Relaxed structures from a DFT study of an O vacancy holding one H in amorphous Ga-Zn oxide (Ga:Zn = 2:1)

They can include metastable forms and reference structures, such as a clean host or a free molecule. Learned potentials proposed many of the starting structures, and made any amorphous part.

A periodic cell (Ga48HO95Zn24, charge +1), relaxed in r2SCAN:
168
Lattice="12.9038 0 0 0 12.9038 0 0 0 12.9038" pbc="T T T"
O 10.928 2.695 0.001
Zn 2.592 11.944 0.131
Ga 5.666 2.689 0.155
Zn 2.665 4.7 0.198
O 9.084 0.251 0.284
Ga 9.155 3.299 0.317
O 9.43 5.131 0.259
Ga 12.221 10.839 0.278
O 5.897 0.738 0.45
O 0.964 3.5 0.396
Ga 4.805 9.32 0.478
O 4.338 11.071 0.598
O 3.791 3.062 0.746
O 9.201 10.403 1.149
O 11.599 12.471 1.094
O 1.879 0.682 1.182
O 12.004 6.005 1.233
O 11.73 9.336 1.231
O 6.467 8.966 1.252
Ga 1.94 7.64 1.538
O 2.078 5.826 1.649
Ga 7.066 7.183 1.612
O 3.678 8.375 1.636
Ga 9.79 12.067 1.592
Ga 5.279 12.289 1.613
O 8.895 7.34 1.65
Ga 10.218 6.071 1.802
O 6.042 3.296 1.907
Zn 0.009 0.707 2.034
Zn 0.464 4.721 1.957
Ga 7.71 10.045 2.049
O 8.969 2.675 2.06
O 6.849 11.681 2.392
Ga 4.271 3.397 2.509
Zn 10.663 3.037 2.727
Ga 2.616 0.618 2.896
O 12.354 2.362 2.93
O 0.981 8.392 2.931
Ga 12.152 9.046 2.947
O 4.088 12.444 3.031
Ga 7.447 2.953 3.1
O 6.004 6.986 3.069
O 10.349 4.907 3.218
Ga 4.568 8.102 3.285
O 9.412 12.325 3.372
O 1.025 12.861 3.521
O 3.316 2.204 3.567
O 4.146 4.785 3.611
O 11.023 7.731 3.632
O 8.129 9.45 3.779
Ga 7.637 12.739 3.765
O 0.643 4.744 3.908
O 7.015 1.456 3.98
O 7.586 4.534 4
O 5.064 9.747 4.03
O 11.903 10.591 3.995
Zn 5.858 5.381 4.253
Zn 2.468 5.538 4.323
O 3.228 7.41 4.305
Ga 0.184 3.058 4.486
Ga 9.489 8.275 4.522
Zn 3.726 11.161 4.539
Zn 12.224 6.31 4.625
O 1.868 10.435 4.575
Ga 0.438 11.571 4.657
Ga 9.269 5.14 4.766
Ga 1.787 8.577 4.785
Zn 10.172 11.13 4.762
O 8.517 6.832 4.94
Ga 6.681 9.958 4.874
O 7.121 11.722 5.278
O 1.399 1.979 5.361
Ga 3.145 2.581 5.413
O 0.83 7.123 5.416
O 10.92 5.597 5.791
O 9.876 9.44 5.919
O 12.053 2.861 6.012
O 2.969 4.315 6.049
O 5.303 6.267 6.016
O 9.218 3.725 6.106
O 12.653 12.562 6.101
Zn 7.09 7.036 6.201
O 9.653 12.201 6.33
O 6.165 3.416 6.37
O 6.648 8.912 6.359
O 3.776 11.666 6.445
O 4.088 1.482 6.494
Zn 3.737 7.24 6.478
O 2.733 8.853 6.496
Ga 0.249 1.44 6.796
Ga 10.926 4.082 6.816
Ga 7.896 12.253 6.901
Zn 4.917 4.667 7.036
Ga 7.716 3.977 7.107
O 12.624 9.017 7.25
Ga 11.186 12.455 7.26
Zn 5.76 1.803 7.389
Zn 0.758 7.375 7.391
Ga 3.199 0.218 7.534
Ga 10.854 9.333 7.461
Ga 3.268 10.235 7.487
O 7.65 0.974 7.625
O 7.66 5.814 7.555
Ga 2.386 4.767 7.812
O 2.476 6.551 7.793
O 1.61 1.144 8.023
O 11.614 1.16 8.005
Ga 6.414 9.427 8.072
O 7.056 11.159 8.173
O 11.293 11.012 8.387
O 0.893 4 8.463
Zn 0.373 10.302 8.537
O 2.02 11.188 8.466
O 3.947 4.154 8.635
O 4.628 9.419 8.595
O 10.974 4.182 8.656
O 7.702 3.56 8.885
O 12.566 6.651 8.932
O 4.103 0.015 9.115
H 5.853 1.877 9.058
O 10.27 8.508 9.052
O 7.305 8.206 9.166
Ga 7.699 1.766 9.348
Ga 7.269 6.238 9.267
Ga 12.517 4.9 9.445
Zn 1.457 2.377 9.519
Ga 11.197 1.641 9.728
Zn 9.355 4.103 9.761
Ga 11.809 7.947 9.979
Ga 7.171 11.543 10.033
O 9.476 2.158 10.13
O 5.712 5.85 10.092
Ga 8.767 8.875 10.133
Zn 2.732 11.917 10.139
O 0.273 9.191 10.164
O 8.791 10.702 10.206
Zn 10.626 11.36 10.282
O 8.667 5.786 10.407
Zn 4.254 1.326 10.5
O 12.583 2.64 10.473
Ga 4.213 4.127 10.459
Ga 4.586 9.575 10.463
O 7.348 0.376 10.623
O 11.393 0.135 10.752
O 2.722 2.909 10.83
O 5.916 10.669 10.938
O 2.919 10.095 10.98
O 5.311 2.805 11.245
O 12.595 5.149 11.345
O 2.871 0.28 11.583
Ga 1.362 9.336 11.613
Ga 5.286 6.516 11.729
O 11.234 7.553 11.673
O 3.836 5.395 11.796
O 8.649 8.21 11.831
O 4.779 8.291 11.829
O 11.101 10.431 11.842
Ga 12.458 3.464 12.128
Ga 8.524 6.395 12.132
Ga 7.54 0.786 12.421
Zn 10.802 0.772 12.403
O 7.623 2.652 12.474
Ga 12.55 6.658 12.503
Zn 2.363 1.97 12.614
O 1.194 7.777 12.684
O 1.094 10.728 12.834
O 6.741 6.285 12.9
Zn 10.134 9.037 12.855

A periodic cell (Ga48HO95Zn24, charge +1), relaxed in HSE06:
168
Lattice="12.9038 0 0 0 12.9038 0 0 0 12.9038" pbc="T T T"
Zn 2.583 11.942 0.139
Ga 5.665 2.675 0.161
Zn 2.672 4.699 0.196
O 9.408 5.116 0.243
O 9.078 0.249 0.289
Ga 9.15 3.285 0.316
Ga 12.22 10.84 0.285
O 5.898 0.727 0.448
O 0.953 3.502 0.384
Ga 4.805 9.32 0.479
O 4.34 11.069 0.598
O 3.788 3.062 0.754
O 9.185 10.406 1.148
O 11.595 12.469 1.099
O 1.876 0.679 1.199
O 11.984 5.994 1.212
O 6.468 8.972 1.252
O 11.72 9.359 1.252
Ga 1.937 7.653 1.534
O 2.068 5.842 1.625
Ga 7.065 7.19 1.599
O 8.891 7.319 1.646
O 3.674 8.386 1.636
Ga 9.786 12.062 1.587
Ga 5.279 12.282 1.612
Ga 10.198 6.04 1.771
O 6.033 3.269 1.915
Zn 0.465 4.739 1.947
Zn 0.006 0.699 2.059
O 8.962 2.679 2.06
Ga 7.704 10.049 2.057
O 6.843 11.68 2.398
Ga 4.269 3.38 2.515
Zn 10.643 3.032 2.759
Ga 2.62 0.615 2.902
O 0.98 8.399 2.928
O 12.329 2.345 2.959
O 5.992 6.986 3.042
Ga 12.156 9.057 2.958
O 4.086 12.438 3.024
Ga 7.444 2.95 3.104
O 10.329 4.908 3.205
Ga 4.566 8.104 3.279
O 9.406 12.314 3.364
O 1.037 12.859 3.536
O 3.327 2.19 3.58
O 4.137 4.775 3.601
O 11.033 7.757 3.66
O 8.126 9.443 3.78
Ga 7.638 12.732 3.768
O 0.644 4.737 3.898
O 7.042 1.451 3.987
O 7.58 4.53 4
O 5.07 9.737 4.037
O 11.913 10.602 4.004
Zn 5.849 5.389 4.233
Zn 2.47 5.533 4.33
O 3.229 7.411 4.297
Ga 0.178 3.063 4.489
Ga 9.492 8.277 4.533
Zn 3.729 11.155 4.542
Zn 12.226 6.331 4.63
O 1.867 10.432 4.578
Ga 0.446 11.572 4.665
Ga 9.263 5.147 4.758
Ga 1.796 8.577 4.785
Zn 10.18 11.14 4.763
O 8.52 6.837 4.947
Ga 6.685 9.951 4.879
O 7.131 11.711 5.28
O 1.393 1.992 5.362
Ga 3.139 2.577 5.422
O 0.839 7.13 5.417
O 10.922 5.588 5.771
O 9.883 9.444 5.923
O 12.059 2.868 6.021
O 5.305 6.267 6.004
O 9.218 3.741 6.103
O 2.972 4.31 6.058
O 12.656 12.564 6.104
Zn 7.091 7.038 6.208
O 9.659 12.202 6.336
O 6.168 3.41 6.377
O 6.651 8.916 6.367
O 3.769 11.673 6.448
O 4.08 1.485 6.503
Zn 3.743 7.246 6.476
O 2.755 8.865 6.485
Ga 0.249 1.439 6.793
Ga 10.924 4.088 6.808
Ga 7.903 12.245 6.901
Zn 4.921 4.663 7.026
Ga 7.716 3.974 7.102
O 12.624 9.022 7.255
Ga 11.19 12.46 7.26
Zn 5.768 1.793 7.383
Zn 0.765 7.382 7.39
Ga 3.196 0.222 7.539
Ga 10.859 9.34 7.462
Ga 3.273 10.242 7.487
O 7.648 0.958 7.626
O 7.642 5.807 7.558
Ga 2.399 4.777 7.821
O 2.485 6.556 7.787
O 1.608 1.148 8.017
O 11.619 1.157 8.007
Ga 6.42 9.432 8.078
O 7.078 11.153 8.178
O 11.294 11.018 8.382
O 0.908 4.024 8.482
Zn 0.373 10.307 8.54
O 2.025 11.183 8.466
O 3.955 4.174 8.643
O 10.983 4.211 8.642
O 4.635 9.428 8.596
O 7.715 3.545 8.87
O 12.574 6.666 8.935
O 4.093 0.025 9.118
H 5.869 1.875 9.071
O 10.278 8.516 9.05
O 7.317 8.209 9.158
Ga 7.708 1.756 9.341
Ga 7.27 6.245 9.265
Ga 12.519 4.919 9.437
Zn 1.445 2.386 9.518
Ga 11.199 1.628 9.73
Zn 9.361 4.101 9.736
Ga 11.815 7.959 9.975
Ga 7.184 11.536 10.038
O 9.482 2.154 10.109
O 5.718 5.871 10.09
Ga 8.774 8.869 10.132
Zn 2.736 11.916 10.141
O 0.272 9.201 10.168
O 8.795 10.69 10.213
Zn 10.631 11.349 10.286
O 8.658 5.778 10.4
Zn 4.235 1.327 10.512
O 12.577 2.629 10.474
Ga 4.208 4.119 10.463
Ga 4.585 9.574 10.462
O 7.366 0.366 10.624
O 11.38 0.132 10.756
O 2.728 2.897 10.824
O 5.921 10.659 10.922
O 2.919 10.09 10.977
O 5.303 2.807 11.26
O 12.59 5.149 11.336
O 2.854 0.278 11.593
Ga 1.361 9.339 11.611
Ga 5.28 6.521 11.72
O 11.251 7.561 11.665
O 3.838 5.394 11.786
O 8.664 8.193 11.821
O 4.777 8.294 11.83
O 11.105 10.433 11.852
Ga 12.45 3.467 12.117
Ga 8.509 6.385 12.118
Ga 7.538 0.779 12.419
Zn 10.797 0.767 12.409
O 7.618 2.638 12.484
Ga 12.55 6.656 12.495
Zn 2.356 1.968 12.625
O 1.185 7.785 12.683
O 1.088 10.724 12.831
O 10.919 2.697 12.884
O 6.734 6.298 12.89
Zn 10.132 9.044 12.856
